Relaxed structures: C2/m MnPS3(001) on P63/mmc MoTe2(0001)

1 cell of MnPS3(001) on 3 of MoTe2(0001), with [100] along [1-100]; the film is strained by +1.9% and +1.9% in the plane and −2.1% along its normal. The learned potential PET-MAD placed the film on the substrate, for up to three pairs of terminations. DFT then relaxed up to 6 Å on each side of the interface, with the rest of the substrate held and the rest of the film rigid, and the same atoms of each slab alone.

The interface (6 Mn, 12 Mo, 6 P, 18 S and 24 Te atoms), relaxed in r2SCAN+rVV10:
66
Lattice="0 6.1415 0 -5.3187 -3.0708 0 0 0 57.6" pbc="T T F"
Te -3.551 -2.047 6.806
Te -1.778 1.024 6.806
Te -0.005 4.094 6.806
Mo -1.78 -1.023 8.596
Mo -3.553 2.048 8.596
Mo -0.007 2.048 8.596
Te -3.552 -2.047 10.389
Te -1.779 1.024 10.389
Te -0.006 4.094 10.389
Te -1.773 -1.024 13.867
Te -3.546 2.047 13.867
Te 0 2.047 13.867
Mo -3.546 -2.047 15.663
Mo -1.773 1.024 15.663
Mo 0 4.094 15.663
Te -1.773 -1.024 17.458
Te -3.546 2.047 17.458
Te 0 2.047 17.458
Te -3.546 -2.047 20.987
Te -1.773 1.024 20.987
Te 0 4.094 20.987
Mo -1.773 -1.024 22.782
Mo -3.546 2.047 22.782
Mo 0 2.047 22.782
Te -3.546 -2.047 24.578
Te -1.773 1.024 24.578
Te 0 4.094 24.578
Te -5.312 -1.028 28.031
Te -3.537 2.043 28.031
Te -1.765 5.116 28.031
Mo -5.311 1.02 29.822
Mo -1.765 1.02 29.826
Mo -3.538 4.091 29.822
Te -5.307 -1.025 31.61
Te -3.542 2.046 31.611
Te -1.765 5.11 31.611
S -3.474 0.045 34.918
S -0.049 0.045 34.918
S -1.762 3.013 34.919
P -1.762 1.035 35.417
Mn -3.538 -2.038 36.507
Mn -5.303 1.032 36.507
P -1.761 1.037 37.605
S -1.761 -0.944 38.094
S -3.474 2.022 38.105
S -0.049 2.022 38.105
S -3.489 -1.987 41.318
S -1.761 1.007 41.326
S -0.033 4.154 41.318
P -1.761 -0.992 41.827
Mn -5.302 -0.989 42.901
Mn -3.538 2.082 42.901
P -1.761 -0.986 43.975
S -3.489 0.009 44.484
S -0.033 0.009 44.484
S -1.761 3.157 44.477
S -3.489 2.129 47.679
S -0.033 2.129 47.679
S -1.761 5.123 47.687
P -1.761 3.125 48.188
Mn -5.302 -3.014 49.262
Mn -3.538 0.057 49.262
P -1.761 3.13 50.336
S -1.761 1.132 50.837
S -3.489 4.126 50.845
S -0.033 4.126 50.845

The strained slab of C2/m MnPS3(001) alone (6 Mn, 6 P and 18 S atoms), relaxed in r2SCAN+rVV10:
30
Lattice="0 6.1415 0 -5.3187 -3.0708 0 0 0 30.24" pbc="T T F"
S -3.47 0.048 7.152
S -0.052 0.048 7.152
S -1.761 3.009 7.154
P -1.761 1.035 7.658
Mn -3.538 -2.038 8.749
Mn -5.303 1.032 8.749
P -1.761 1.037 9.846
S -1.761 -0.944 10.336
S -3.473 2.022 10.348
S -0.049 2.023 10.349
S -3.489 -1.989 13.537
S -1.761 1.005 13.545
S -0.033 4.153 13.537
P -1.761 -0.993 14.046
Mn -5.302 -0.991 15.12
Mn -3.538 2.08 15.12
P -1.761 -0.988 16.194
S -3.489 0.008 16.703
S -0.033 0.008 16.703
S -1.761 3.155 16.695
S -3.489 2.128 19.898
S -0.033 2.128 19.898
S -1.761 5.121 19.905
P -1.761 3.123 20.407
Mn -5.302 -3.016 21.481
Mn -3.538 0.055 21.481
P -1.761 3.129 22.555
S -1.761 1.13 23.056
S -3.489 4.124 23.064
S -0.033 4.124 23.064
